Relaxed point defects in BaSr3O4 (Pm-3m)

Each is one defect in a periodic cell, named by the atoms that it adds and removes. Nearby atoms may have rearranged, and its site needn't be the most stable one. Unless it was free, the lattice is the bulk crystal's, which may come from another functional.

O in place of one Sr atom (Ba8O33Sr23, charge -4), relaxed in r2SCAN:
64
Lattice="10.5434 0 0 0 10.5434 0 0 0 10.5434" pbc="T T T"
Sr 2.568 2.638 0.023
Sr 2.635 7.918 0.02
Ba 0.038 5.189 0.08
Ba 5.394 5.165 0.114
Ba 10.515 0.187 0.39
Sr 8.181 2.585 0.438
O 9.178 1.53 2.43
O 7.216 3.405 2.475
O 5.298 0.012 2.643
Sr 2.752 0.058 2.648
O 2.732 2.651 2.621
Sr 8.021 5.519 2.624
Sr 0.091 7.809 2.619
O 2.726 7.802 2.637
Sr 5.189 7.875 2.642
O 7.907 7.931 2.604
Sr 7.761 10.318 2.591
Sr 5.107 2.628 2.659
Sr 2.57 5.203 2.655
O 10.519 5.423 2.681
O 5.006 5.479 2.665
O 0.573 9.993 2.703
Sr 8.401 2.562 4.387
Ba 0.017 0.107 5.019
Sr 2.568 2.639 5.246
Ba 5.394 5.178 5.213
O 7.989 5.449 5.246
O 7.93 10.522 5.184
Ba 5.33 0.058 5.329
O 5.067 2.621 5.273
Ba 0.042 5.235 5.276
O 2.681 5.312 5.326
Sr 2.651 7.921 5.271
O 5.274 7.911 5.295
Sr 7.972 7.941 5.348
O 2.682 10.536 5.333
O 0.021 7.93 5.355
O 0.078 2.676 5.51
Sr 2.554 0.044 7.928
O 5.315 -0.001 7.914
Sr 8 0.129 7.916
O 2.675 2.649 7.892
Sr 5.323 2.648 7.928
Sr 10.479 2.591 7.902
Sr 7.977 5.183 7.915
Sr 2.67 5.252 7.928
O 5.303 5.286 7.922
O 0.016 5.355 7.939
O 2.662 7.924 7.916
Sr 5.278 7.877 7.915
Sr 0.022 7.977 7.933
O 7.9 7.958 7.886
O 0.01 10.54 7.896
O 7.881 2.662 8.104
O 0.104 2.681 10.259
Sr 7.98 7.936 10.442
Ba 5.297 0.028 10.505
O 5.071 2.6 10.487
O 2.68 5.31 10.508
O 7.99 5.451 10.463
O 0.027 7.923 10.51
O 5.262 7.891 10.519
O 2.653 10.534 10.515
O 7.902 10.457 10.458

O in place of one Sr atom (Ba8O33Sr23, charge -1, atomic moments summing to 0.9 μB), loosely relaxed in r2SCAN:
64
Lattice="10.5434 0 0 0 10.5434 0 0 0 10.5434" pbc="T T T"
O 2.624 0.022 0.012
O 7.913 0.026 0.014
Ba 10.542 0.064 0.018
Sr 2.606 2.64 0.041
Sr 2.61 7.91 0.005
Sr 7.927 7.922 0.01
Sr 7.947 2.649 0.058
Ba 10.541 5.209 0.072
O 5.228 0.005 2.625
Sr 2.6 0.119 2.628
Sr 7.943 0.095 2.634
O 10.384 1.015 2.628
O 2.861 2.69 2.629
Sr 5.261 2.659 2.63
O 7.652 2.694 2.632
Sr 2.606 5.238 2.631
Sr 7.928 5.236 2.631
O 5.246 5.348 2.626
O 10.519 5.462 2.632
Sr 0.01 7.795 2.634
O 2.647 7.924 2.627
Sr 5.262 7.93 2.633
O 7.875 7.914 2.631
O 10.541 10.093 2.623
O 2.617 0.023 5.244
Ba 10.534 0.062 5.23
Sr 2.602 2.636 5.222
Sr 7.94 2.647 5.205
Ba 10.541 5.194 5.183
Sr 2.611 7.907 5.247
Sr 7.924 7.918 5.248
Ba 5.265 0.02 5.255
O 7.907 0.023 5.254
O 5.267 2.649 5.308
O 2.626 5.275 5.267
Ba 5.272 5.276 5.253
O 7.913 5.285 5.27
O 5.264 7.922 5.282
O 10.54 7.9 5.3
O 10.538 2.642 5.553
Sr 2.628 0.029 7.9
O 5.261 0.002 7.897
Sr 7.915 0.008 7.903
O 7.874 2.637 7.904
O 2.656 2.657 7.9
Sr 5.267 2.651 7.903
Sr 10.532 2.656 7.899
Sr 2.619 5.287 7.902
O 5.264 5.308 7.898
Sr 7.92 5.266 7.903
O 10.537 5.338 7.899
Sr -0.001 7.915 7.903
O 2.645 7.936 7.898
Sr 5.272 7.918 7.902
O 7.895 7.916 7.902
O 10.536 10.53 7.896
O 0.008 2.653 10.25
Ba 5.271 0.022 10.538
O 5.271 2.65 10.497
O 2.628 5.277 10.538
Ba 5.274 5.274 10.541
O 7.913 5.285 10.541
O 5.263 7.922 10.528
O 10.539 7.898 10.515

O in place of one Sr atom (Ba8O33Sr23, charge -3, atomic moments summing to 0.9 μB), relaxed in r2SCAN:
64
Lattice="10.5434 0 0 0 10.5434 0 0 0 10.5434" pbc="T T T"
Sr 2.581 2.644 0.032
Ba 5.345 5.211 0.04
Ba 0.05 5.21 0.07
Ba 10.529 0.158 0.217
Sr 8.142 2.619 0.287
Sr 2.657 0.041 2.641
O 9.237 1.74 2.604
Sr 5.163 2.635 2.636
O 2.78 2.651 2.625
O 7.412 3.111 2.573
Sr 2.586 5.21 2.641
O 5.111 5.419 2.637
Sr 8 5.402 2.621
O 10.538 5.512 2.643
Sr 0.071 7.881 2.63
O 2.706 7.88 2.63
Sr 5.224 7.886 2.637
O 7.893 7.917 2.623
O 0.327 10.154 2.646
Sr 7.83 10.388 2.619
O 5.305 10.535 2.632
Sr 8.206 2.61 4.82
Ba 0.002 0.128 5.08
Sr 2.583 2.643 5.226
Ba 0.053 5.225 5.211
Ba 5.348 5.21 5.233
Ba 5.301 0.03 5.294
O 5.158 2.621 5.279
O 2.68 5.304 5.293
O 7.972 5.326 5.256
O 0.012 7.937 5.334
Sr 2.64 7.92 5.267
O 5.276 7.902 5.29
Sr 7.965 7.913 5.317
O 2.655 10.534 5.295
O 7.918 10.51 5.256
O 0.061 2.678 5.535
Sr 2.584 0.036 7.914
Sr 7.985 0.082 7.911
O 2.692 2.643 7.892
Sr 5.32 2.64 7.912
Sr 10.525 2.619 7.903
Sr 7.985 5.198 7.91
Sr 2.651 5.253 7.912
O 5.296 5.293 7.905
O 0.02 5.356 7.908
O 2.671 7.923 7.898
Sr 5.289 7.891 7.909
O 7.909 7.921 7.891
Sr 0.026 7.957 7.916
O 0.02 10.531 7.906
O 5.312 10.539 7.904
O 7.901 2.642 8.019
O 0.084 2.683 10.261
Ba 5.29 0.024 10.515
O 5.151 2.618 10.5
O 2.679 5.308 10.512
O 7.969 5.35 10.51
O 0.015 7.937 10.493
Sr 2.63 7.922 10.535
O 5.269 7.899 10.514
Sr 7.965 7.916 10.472
O 2.645 10.533 10.514
O 7.908 10.481 10.516

Ba in place of one O atom (Ba9O31Sr24, charge +2, atomic moments summing to 1 μB), loosely relaxed in r2SCAN:
64
Lattice="10.5434 0 0 0 10.5434 0 0 0 10.5434" pbc="T T T"
Ba 0.034 0.094 0.04
Ba 0.035 5.17 0.042
Ba 5.262 5.284 0.016
O 0.027 7.904 0.035
O 5.304 7.904 0.001
Ba 5.259 10.525 0.015
O 0.714 2.63 0.693
Ba 2.535 2.643 2.437
Sr 5.544 2.628 2.643
O 7.827 2.638 2.564
O 10.426 5.328 2.646
Sr 7.881 5.351 2.631
Sr 2.606 5.625 2.642
O 2.617 7.911 2.63
Sr 5.314 7.902 2.642
O 7.847 7.909 2.621
Sr 10.423 7.9 2.616
Sr 2.604 10.2 2.64
Sr 7.876 10.467 2.632
O 10.416 10.473 2.647
O 5.146 0.025 2.652
O 5.141 5.227 2.651
Sr 10.111 2.619 2.885
O 7.902 0.018 5.226
O 5.185 2.631 5.177
O 7.903 5.242 5.226
O 2.644 5.284 5.19
O 5.251 7.903 5.25
O 2.642 10.538 5.19
Ba 0.007 5.277 5.271
Ba 5.271 5.29 5.28
Sr 2.632 7.904 5.326
Sr 7.917 7.896 5.295
O 10.526 7.901 5.314
Ba 0.004 10.522 5.274
Ba 5.27 10.515 5.283
Sr 7.836 2.627 5.365
O 10.339 2.628 5.418
Sr 2.633 2.627 5.494
O 2.55 2.628 7.788
Sr 5.362 2.632 7.825
Sr 10.465 2.632 7.79
O 5.234 0.021 7.914
O 10.523 0.031 7.938
O 7.907 2.634 7.915
O 5.229 5.239 7.912
O 10.523 5.233 7.938
Sr 2.627 5.345 7.871
Sr 7.924 5.296 7.926
O 2.617 7.901 7.861
Sr 5.288 7.904 7.926
O 7.891 7.905 7.9
Sr 10.503 7.903 7.938
Sr 2.627 10.457 7.875
Sr 7.924 10.514 7.928
Sr 2.884 2.635 10.057
O 5.409 2.632 10.347
O 2.641 5.32 10.431
Sr 2.606 7.907 10.43
O 2.64 10.486 10.425
O 7.927 0.029 10.526
Sr 7.79 2.629 10.468
O 7.929 5.229 10.526
Sr 7.93 7.9 10.51

Ba in place of one O atom (Ba9O31Sr24, charge +4), relaxed in r2SCAN:
64
Lattice="10.5434 0 0 0 10.5434 0 0 0 10.5434" pbc="T T T"
O 0.039 2.628 0.028
O 5.269 2.63 0.022
Sr 2.683 2.743 0.007
Sr 7.927 2.737 0.024
O 2.655 5.008 0.004
Ba 10.472 5.205 0.004
O 7.904 5.3 0.006
Ba 5.309 5.364 0.019
Sr 8.136 7.879 0.025
O 0.153 7.968 0.002
O 4.667 8.084 0.024
Ba 5.655 0.077 0.077
Ba 10.486 0.075 0.074
Sr 2.386 7.183 0.609
O 0.035 0.027 2.625
O 5.27 0.024 2.629
O 2.645 2.606 2.61
O 7.927 2.639 2.645
Sr 0.004 2.652 2.647
Sr 5.3 2.651 2.647
O 5.257 5.314 2.637
O 0.132 5.368 2.605
O 7.899 7.942 2.601
Sr 2.682 0.003 2.742
Sr 7.924 0.018 2.736
Sr 7.885 5.296 2.67
Sr 5.248 7.957 2.711
Sr 2.683 5.13 2.808
O 2.619 7.927 2.798
Sr 10.506 7.924 2.781
O 2.654 10.542 5.004
Sr 2.686 2.811 5.132
Ba 10.47 0.002 5.198
O 7.902 0.007 5.301
O 5.262 2.637 5.309
Sr 7.883 2.671 5.304
O 2.654 5.263 5.262
Ba 5.308 5.29 5.291
O 7.92 5.268 5.269
Ba 10.531 5.271 5.273
Sr 2.64 7.892 5.28
O 5.301 7.938 5.32
Sr 7.897 7.893 5.29
O 10.499 7.924 5.321
Ba 5.305 0.018 5.365
O 0.147 2.6 5.378
Sr 2.378 0.618 7.175
O 2.595 7.815 7.814
Sr 5.326 7.834 7.837
Sr 8.14 0.026 7.878
O 7.893 2.601 7.949
O 2.617 2.801 7.937
Sr 10.502 2.78 7.923
Sr 2.643 5.283 7.892
O 5.297 5.32 7.939
Sr 7.899 5.29 7.891
O 10.495 5.317 7.925
Sr 0.006 7.866 7.867
Sr 5.244 2.708 7.953
O 7.862 7.981 7.982
O 0.151 10.541 7.966
O 4.664 0.027 8.079
Ba 2.896 9.462 9.454
O 8.064 10.506 10.507

Ba in place of one O atom (Ba9O31Sr24, charge -2), loosely relaxed in r2SCAN:
64
Lattice="10.5434 0 0 0 10.5434 0 0 0 10.5434" pbc="T T T"
Ba 0.023 0.031 0.031
Ba 5.221 0.035 0.034
Ba 0.026 5.229 0.032
Ba 5.226 5.233 0.034
Ba 2.643 2.63 2.621
Sr 5.463 2.635 2.63
O 7.891 2.631 2.632
Sr 10.319 2.629 2.626
Sr 7.897 5.315 2.628
O 5.378 5.383 2.633
O 10.41 5.388 2.63
Sr 2.628 5.469 2.623
O 2.629 7.903 2.633
Sr 5.314 7.902 2.63
O 7.899 7.902 2.634
Sr 10.486 7.903 2.63
Sr 2.623 10.336 2.633
O 5.378 10.416 2.633
O 10.41 10.42 2.63
Sr 7.894 10.489 2.632
Ba 0.025 0.029 5.228
Ba 5.225 0.031 5.231
Ba 0.031 5.226 5.227
Ba 5.229 5.231 5.232
Sr 7.896 2.633 5.317
O 7.9 5.289 5.284
Sr 2.628 7.903 5.318
O 5.282 7.902 5.285
Sr 7.9 7.904 5.286
O 10.515 7.899 5.286
O 7.896 10.522 5.286
O 5.378 2.632 5.385
O 10.408 2.628 5.387
O 2.63 5.39 5.385
O 2.626 10.419 5.386
Sr 2.629 2.627 5.472
O 2.628 2.632 7.906
Sr 5.315 2.633 7.899
O 7.899 2.633 7.904
Sr 10.484 2.633 7.898
Sr 2.626 5.318 7.896
O 5.28 5.286 7.903
Sr 7.898 5.284 7.899
O 10.515 5.288 7.9
O 2.631 7.902 7.904
Sr 5.281 7.905 7.902
O 7.903 7.905 7.906
Sr 10.524 7.905 7.901
Sr 2.629 10.487 7.902
O 5.284 10.522 7.905
Sr 7.901 10.526 7.904
O 10.518 10.523 7.9
Sr 2.621 2.636 10.338
O 5.381 2.634 10.41
O 10.411 2.631 10.412
O 2.627 5.385 10.41
O 2.623 10.415 10.412
Sr 7.896 2.634 10.491
O 7.897 5.288 10.517
Sr 2.628 7.904 10.49
O 5.285 7.906 10.517
Sr 7.9 7.906 10.528
O 10.517 7.902 10.519
O 7.892 10.521 10.519

Ba in place of one O atom (Ba9O31Sr24, charge +3, atomic moments summing to 0.3 μB), loosely relaxed in r2SCAN:
64
Lattice="10.5434 0 0 0 10.5434 0 0 0 10.5434" pbc="T T T"
Ba 0.023 0.036 0.033
O 10.523 2.635 0.048
O 5.28 2.684 0.038
Sr 7.945 2.721 0.029
Sr 2.669 2.75 0.032
Ba 10.476 5.214 0.005
Ba 5.299 5.348 0.014
O 7.904 5.305 0.023
O 0.037 7.928 0.033
Sr 8.054 7.899 0.032
O 2.638 5.1 0.069
O 4.843 8.016 0.068
Ba 5.61 0.167 0.166
Sr 2.34 7.313 0.606
O 10.526 0.037 2.631
Sr 10.54 2.638 2.641
O 5.274 5.301 2.636
O 0.083 5.36 2.62
O 7.894 7.946 2.626
Sr 2.667 0.036 2.748
O 5.286 0.031 2.68
Sr 7.943 0.032 2.723
O 2.642 2.655 2.654
Sr 5.304 2.671 2.674
O 7.92 2.655 2.654
Sr 7.894 5.297 2.665
Sr 5.259 7.942 2.697
Sr 2.66 5.16 2.79
O 2.614 7.907 2.815
Sr 10.468 7.922 2.764
O 2.637 0.051 5.095
Sr 2.664 2.792 5.148
Ba 10.471 0.006 5.205
Ba 5.295 0.016 5.343
O 7.902 0.018 5.31
O 5.276 2.639 5.304
Sr 7.888 2.659 5.295
O 2.655 5.247 5.252
Ba -0.001 5.279 5.28
Ba 5.3 5.262 5.258
O 7.921 5.27 5.277
Sr 2.623 7.89 5.275
O 5.323 7.914 5.301
Sr 7.922 7.893 5.259
O 10.476 7.924 5.292
O 0.105 2.615 5.386
Sr 2.323 0.626 7.294
O 2.483 7.707 7.709
Sr 5.464 7.728 7.732
O 0.039 0.024 7.926
Sr 8.052 0.034 7.902
O 7.894 2.629 7.944
Sr 5.26 2.693 7.948
O 2.618 2.821 7.924
Sr 10.467 2.765 7.933
Sr 2.626 5.278 7.892
O 5.318 5.3 7.913
Sr 7.922 5.262 7.899
O 10.471 5.286 7.925
O 7.878 7.949 7.947
Sr 10.536 7.874 7.877
O 4.851 0.082 8.005
Ba 3.263 9.307 9.283
O 8.038 10.527 10.531

Ba in place of one O atom (Ba9O31Sr24, charge +1, atomic moments summing to 1.6 μB), loosely relaxed in r2SCAN:
64
Lattice="10.5434 0 0 0 10.5434 0 0 0 10.5434" pbc="T T T"
Ba 5.245 0.007 0.01
Ba 5.246 5.256 0.009
O 0.003 7.903 0.009
Ba 2.633 2.627 2.637
Sr 5.568 2.634 2.631
O 7.9 2.631 2.637
Sr 10.231 2.631 2.622
O 5.299 5.308 2.635
Sr 7.895 5.341 2.629
O 10.499 5.304 2.622
Sr 2.628 5.575 2.627
O 2.63 7.904 2.631
Sr 5.343 7.906 2.632
O 7.905 7.902 2.627
Sr 10.465 7.904 2.636
Sr 2.623 10.233 2.634
O 5.294 10.508 2.635
Sr 7.893 10.463 2.631
O 10.493 10.501 2.623
Ba 0.005 5.254 5.249
Ba 0.004 0.005 5.251
Ba 5.257 0.003 5.261
O 5.272 2.631 5.274
O 10.474 2.63 5.325
O 2.63 5.305 5.3
Ba 5.256 5.258 5.261
O 7.899 5.262 5.263
Sr 2.625 7.904 5.343
O 5.252 7.902 5.257
Sr 7.897 7.901 5.288
O 10.525 7.901 5.28
O 2.63 10.501 5.306
O 7.898 10.539 5.265
Sr 7.897 2.629 5.35
Sr 2.629 2.632 5.572
O 5.259 -0.001 7.904
O 2.632 2.631 7.903
Sr 5.346 2.631 7.898
O 7.904 2.638 7.909
Sr 10.464 2.629 7.898
Sr 2.627 5.343 7.898
O 5.261 5.263 7.904
Sr 7.898 5.299 7.9
O 10.537 5.263 7.898
O 2.626 7.903 7.905
Sr 5.288 7.901 7.904
O 7.897 7.91 7.898
Sr 10.507 7.901 7.903
Sr 2.625 10.463 7.902
Sr 7.897 10.521 7.902
O 10.535 10.538 7.899
Sr 2.619 2.633 10.233
Ba 10.534 0.007 10.539
O 5.321 2.631 10.475
Sr 7.895 2.631 10.47
O 10.517 2.631 10.519
O 2.618 5.309 10.495
O 7.895 5.267 10.538
Ba 10.534 5.255 10.539
Sr 2.631 7.904 10.465
O 5.274 7.904 10.531
Sr 7.897 7.902 10.507
O 2.618 10.503 10.5
O 7.894 10.54 10.54

Ba in place of one O atom (Ba9O31Sr24, charge -1, atomic moments summing to 0.5 μB), loosely relaxed in r2SCAN:
64
Lattice="10.5434 0 0 0 10.5434 0 0 0 10.5434" pbc="T T T"
Ba 0.021 0.035 0.024
Ba 5.244 0.01 0.031
Ba 5.222 5.234 0.024
Ba 10.54 5.259 0.022
Ba 2.617 2.626 2.618
O 7.895 2.631 2.63
Sr 10.294 2.605 2.628
Sr 5.493 2.658 2.633
Sr 7.902 5.327 2.631
O 5.375 5.378 2.63
O 10.421 5.381 2.625
Sr 2.655 5.504 2.628
O 2.622 7.904 2.631
Sr 5.318 7.905 2.633
O 7.893 7.903 2.63
Sr 10.467 7.901 2.631
Sr 2.603 10.304 2.632
O 5.377 10.425 2.634
O 10.424 10.427 2.63
Sr 7.898 10.478 2.633
Ba 0.026 0.03 5.234
Ba 5.25 0.005 5.236
Ba 5.226 5.231 5.236
Ba 0.002 5.253 5.228
Sr 7.899 2.631 5.324
O 7.886 5.278 5.287
Sr 2.633 7.898 5.325
O 5.278 7.89 5.289
Sr 7.905 7.902 5.283
O 10.529 7.912 5.287
O 7.909 10.528 5.289
O 5.35 2.614 5.361
O 10.445 2.646 5.359
O 2.611 5.352 5.356
O 2.643 10.45 5.358
Sr 2.63 2.627 5.519
O 2.628 2.636 7.903
Sr 5.331 2.625 7.904
O 7.899 2.635 7.902
Sr 10.468 2.635 7.899
Sr 2.625 5.339 7.897
O 5.27 5.271 7.901
Sr 7.896 5.291 7.902
O 10.522 5.28 7.895
O 2.626 7.907 7.903
Sr 5.282 7.895 7.904
O 7.898 7.906 7.902
Sr 10.513 7.906 7.902
Sr 2.634 10.477 7.903
O 5.279 10.522 7.906
Sr 7.906 10.522 7.905
O 10.532 10.532 7.9
Sr 2.624 2.632 10.286
O 5.349 2.618 10.443
O 10.445 2.651 10.442
O 2.607 5.351 10.443
O 2.638 10.449 10.444
Sr 7.895 2.633 10.48
O 7.881 5.279 10.518
Sr 2.631 7.902 10.481
O 5.277 7.894 10.519
Sr 7.903 7.905 10.521
O 10.528 7.918 10.518
O 7.903 10.529 10.52

Sr in place of one O atom (Ba8O31Sr25, charge +2), relaxed in r2SCAN:
64
Lattice="10.5434 0 0 0 10.5434 0 0 0 10.5434" pbc="T T T"
Ba 0.023 0.013 0.018
O 10.516 2.632 0.025
O 5.231 2.734 0.007
Sr 7.944 2.71 0.02
Sr 2.628 2.764 0.024
Ba 10.469 5.236 0.018
O 7.879 5.261 0.006
Sr 7.917 7.935 0.024
O 2.602 5.232 0.057
O 10.473 7.894 0.107
O 5.238 8.007 0.056
Ba 5.54 0.272 0.28
Sr 2.32 7.594 0.399
O 10.527 0.024 2.635
O 2.617 2.637 2.645
O 7.875 2.623 2.63
Sr 10.525 2.645 2.641
O 5.245 5.27 2.621
Sr 7.876 5.273 2.638
O 10.528 5.291 2.646
O 7.89 7.916 2.644
O 5.242 0.01 2.742
Sr 7.943 0.012 2.707
Sr 5.259 2.691 2.69
Sr 2.603 5.213 2.727
O 2.569 7.856 2.742
Sr 5.258 7.939 2.671
Sr 10.461 7.911 2.712
Sr 2.625 0.022 2.764
O 2.6 0.041 5.233
Ba 10.46 0.016 5.234
Sr 2.602 2.729 5.217
Ba 5.258 5.209 5.21
O 5.322 7.88 5.229
Sr 7.964 7.905 5.195
O 7.874 0.003 5.256
O 5.247 2.618 5.27
Sr 7.873 2.638 5.281
O 10.534 2.642 5.298
O 2.622 5.27 5.276
O 7.88 5.291 5.293
Ba 10.517 5.282 5.283
Sr 2.595 7.891 5.283
O 10.519 7.929 5.295
Ba 5.254 10.538 5.351
Sr 2.29 0.403 7.587
Sr 5.666 7.565 7.567
O 2.535 7.809 7.81
Sr 7.911 0.017 7.934
O 10.468 0.103 7.896
O 7.891 2.645 7.924
O 2.572 2.741 7.863
Sr 5.262 2.664 7.937
Sr 10.454 2.72 7.91
O 5.315 5.227 7.883
Sr 7.964 5.195 7.905
Sr 2.598 5.283 7.891
O 10.518 5.293 7.93
O 7.981 7.884 7.896
Sr 10.531 7.911 7.912
O 5.286 0.045 8.01
Sr 3.892 9.128 9.109
Ba 5.261 5.345 10.541
O 7.989 10.516 10.52

Sr in place of one O atom (Ba8O31Sr25, charge +4), relaxed in r2SCAN:
64
Lattice="10.5434 0 0 0 10.5434 0 0 0 10.5434" pbc="T T T"
O 0.037 2.628 0.026
O 5.259 2.64 0.025
Sr 7.92 2.729 0.024
Sr 2.678 2.767 0.008
Ba 10.481 5.208 0.015
O 7.907 5.314 0.012
Ba 5.312 5.378 0.023
Sr 8.155 7.89 0.025
Ba 5.625 0.068 0.072
Ba 10.533 0.065 0.071
O 2.655 5.043 0.055
Sr 2.397 7.251 0.578
O 0.04 0.019 2.63
O 5.265 0.018 2.643
Sr 0.007 2.647 2.65
O 2.654 2.607 2.605
O 7.933 2.641 2.646
O 5.254 5.319 2.637
O 0.1 5.36 2.617
O 7.893 7.946 2.599
Sr 7.92 0.019 2.728
Sr 5.313 2.648 2.653
Sr 7.886 5.296 2.668
Sr 5.25 7.953 2.724
Sr 2.681 0.008 2.761
Sr 2.67 5.143 2.796
O 2.616 7.933 2.795
Sr 10.502 7.921 2.778
O 2.655 0.044 5.034
Sr 2.67 2.795 5.134
Ba 10.478 0.005 5.205
O 7.905 0.014 5.31
O 5.252 2.628 5.321
Sr 7.882 2.666 5.303
O 2.657 5.266 5.268
Ba 5.311 5.275 5.284
O 7.922 5.281 5.282
Ba 10.537 5.268 5.277
Sr 2.642 7.882 5.284
O 5.303 7.934 5.299
Sr 7.906 7.891 5.294
O 10.503 7.926 5.307
Ba 5.308 0.015 5.388
O 0.112 2.605 5.379
Sr 2.384 0.593 7.238
O 2.591 7.791 7.792
Sr 5.337 7.816 7.818
Sr 8.156 0.015 7.888
O 2.618 2.799 7.942
Sr 10.508 2.786 7.929
Sr 2.641 5.28 7.888
O 5.297 5.306 7.94
Sr 7.902 5.281 7.894
O 10.497 5.309 7.935
Sr 0.014 7.865 7.862
O 7.897 2.592 7.951
Sr 5.252 2.718 7.963
O 7.855 7.978 7.985
O 0.162 10.514 7.982
O 4.602 10.522 8.12
Sr 2.973 9.34 9.326
O 0.163 7.978 10.514
O 4.611 8.122 10.492
O 8.074 10.52 10.514

Sr in place of one O atom (Ba8O31Sr25, charge -2), loosely relaxed in r2SCAN:
64
Lattice="10.5434 0 0 0 10.5434 0 0 0 10.5434" pbc="T T T"
Sr 2.642 0.001 0.008
O 7.912 -0.001 0.005
O 5.336 2.675 0.002
O 10.477 2.671 0.001
Ba 5.283 5.272 0.002
Ba 10.535 5.266 0.002
Sr 2.635 7.759 0.009
Sr 7.911 7.886 0.005
Sr 0.029 2.601 2.601
Sr 5.246 2.598 2.602
O 7.91 2.639 2.637
O 5.28 5.268 2.639
Sr 7.91 5.269 2.628
O 10.538 5.271 2.639
Sr 0.029 7.942 2.595
Sr 5.245 7.937 2.595
O 7.908 7.901 2.645
O 10.475 0 2.675
O 2.638 2.703 2.709
Sr 2.638 5.267 2.654
O 2.637 7.833 2.716
O 5.335 10.539 2.676
Sr 7.91 10.54 2.66
Sr 2.643 10.538 2.779
O 5.28 2.635 5.273
Sr 7.909 2.629 5.268
O 10.537 2.632 5.27
Sr 2.637 2.661 5.272
Ba 0.002 5.267 5.273
O 2.638 5.27 5.267
Ba 5.273 5.271 5.274
O 7.909 5.269 5.269
Sr 2.638 7.878 5.28
O 5.28 7.905 5.271
Sr 7.909 7.908 5.277
O 10.537 7.902 5.267
O 2.638 10.542 5.27
Ba 5.286 10.542 5.272
O 7.91 10.541 5.276
Ba 10.534 10.539 5.27
O 2.638 2.704 7.834
O 2.637 7.835 7.841
Sr 2.632 10.542 7.761
O 10.484 0.002 7.863
Sr 0.03 2.601 7.944
Sr 5.247 2.596 7.944
O 7.91 2.64 7.899
Sr 2.638 5.27 7.878
O 5.281 5.272 7.908
Sr 7.909 5.27 7.909
O 10.538 5.274 7.908
Sr 0.029 7.942 7.937
Sr 5.246 7.939 7.939
O 7.909 7.902 7.907
O 5.345 10.542 7.864
Sr 7.91 10.542 7.893
Ba 5.425 0.001 10.541
Sr 7.91 2.655 10.539
Sr 2.642 2.783 10.541
O 2.638 5.271 10.54
O 7.909 5.271 10.541
O 5.343 7.866 10.54
O 10.484 7.862 10.539
Ba 10.401 10.536 10.538

Sr in place of one O atom (Ba8O31Sr25, charge -4), relaxed in r2SCAN:
64
Lattice="10.5434 0 0 0 10.5434 0 0 0 10.5434" pbc="T T T"
Ba 0.038 0.038 0.039
Ba 5.207 0.046 0.048
Ba 0.038 5.216 0.039
Ba 5.216 5.215 0.041
Sr 2.619 2.62 2.619
Sr 5.49 2.629 2.629
O 7.899 2.628 2.626
Sr 10.307 2.62 2.621
Sr 7.897 5.316 2.626
O 5.42 5.418 2.626
O 10.361 5.435 2.622
Sr 2.631 5.488 2.62
O 2.624 7.898 2.626
Sr 5.311 7.895 2.625
O 7.896 7.9 2.629
Sr 10.48 7.898 2.626
Sr 2.623 10.307 2.63
O 5.437 10.359 2.631
O 10.375 10.373 2.626
Sr 7.901 10.486 2.627
Ba 0.038 0.038 5.214
Ba 5.215 0.038 5.214
Ba 0.048 5.207 5.206
Ba 5.215 5.214 5.213
Sr 7.895 2.626 5.312
O 7.904 5.289 5.289
Sr 2.627 7.901 5.313
O 5.288 7.898 5.287
Sr 7.901 7.896 5.273
O 10.508 7.892 5.289
O 7.898 10.509 5.288
O 5.419 2.626 5.421
O 10.357 2.622 5.438
O 2.631 5.438 5.437
O 2.627 10.375 5.423
Sr 2.63 2.622 5.485
O 2.627 2.622 7.898
Sr 5.316 2.628 7.895
O 7.899 2.629 7.897
Sr 10.483 2.629 7.898
Sr 2.625 5.311 7.897
O 5.286 5.288 7.898
Sr 7.899 5.274 7.896
O 10.509 5.29 7.893
O 2.629 7.895 7.898
Sr 5.274 7.902 7.899
O 7.9 7.9 7.899
Sr 10.526 7.899 7.896
Sr 2.627 10.477 7.897
O 5.287 10.512 7.903
Sr 7.897 10.526 7.9
O 10.511 10.513 7.897
Sr 2.62 2.633 10.308
O 5.436 2.631 10.355
O 10.372 2.627 10.37
O 2.627 5.424 10.37
O 2.623 10.361 10.356
Sr 7.898 2.626 10.483
O 7.898 5.287 10.508
Sr 2.629 7.901 10.483
O 5.291 7.903 10.507
Sr 7.898 7.898 10.525
O 10.511 7.898 10.509
O 7.892 10.507 10.507

Sr in place of one O atom (Ba8O31Sr25, charge +3, atomic moments summing to 0.3 μB), loosely relaxed in r2SCAN:
64
Lattice="10.5434 0 0 0 10.5434 0 0 0 10.5434" pbc="T T T"
Ba 0.041 0.024 0.026
O 10.536 2.626 0.031
O 5.239 2.688 0.02
Sr 7.956 2.724 0.024
Sr 2.653 2.767 0.025
Ba 10.472 5.219 0.018
Ba 5.294 5.341 0.012
O 7.893 5.299 0.02
Sr 8.01 7.908 0.035
O 4.939 8.032 0.027
O 2.621 5.15 0.094
O 10.541 7.916 0.059
Ba 5.621 0.196 0.199
Sr 2.363 7.42 0.491
O 10.539 0.025 2.627
O 2.628 2.631 2.634
O 7.895 2.632 2.636
O 0.033 5.326 2.639
O 5.255 5.294 2.631
O 7.883 7.935 2.635
O 5.244 0.017 2.691
Sr 7.954 0.02 2.723
Sr 5.281 2.682 2.684
Sr 10.531 2.651 2.652
Sr 7.892 5.283 2.657
Sr 5.259 7.939 2.694
Sr 10.472 7.918 2.744
Sr 2.652 0.025 2.766
Sr 2.634 5.18 2.771
O 2.595 7.886 2.776
O 2.62 0.084 5.15
Ba 10.469 0.016 5.219
Sr 2.634 2.772 5.179
Ba 5.293 5.24 5.243
Ba 5.291 0.007 5.344
O 7.891 0.019 5.299
O 0.042 2.634 5.338
O 5.257 2.627 5.297
Sr 7.89 2.658 5.287
O 2.644 5.284 5.286
O 7.908 5.287 5.288
Ba 10.53 5.283 5.287
Sr 2.613 7.889 5.294
O 5.313 7.902 5.283
Sr 7.934 7.898 5.252
O 10.511 7.934 5.303
Sr 2.357 0.492 7.416
Sr 5.502 7.705 7.704
O 2.54 7.808 7.814
Sr 8.009 0.026 7.906
O 10.541 0.056 7.919
O 7.883 2.628 7.939
Sr 5.259 2.695 7.943
Sr 10.471 2.749 7.92
O 2.595 2.772 7.893
Sr 7.934 5.245 7.897
Sr 2.616 5.288 7.888
O 5.308 5.285 7.906
O 10.508 5.304 7.937
O 7.903 7.929 7.937
Sr 10.54 7.902 7.898
O 4.944 0.032 8.032
Sr 3.522 9.257 9.251
O 8.043 10.53 10.529
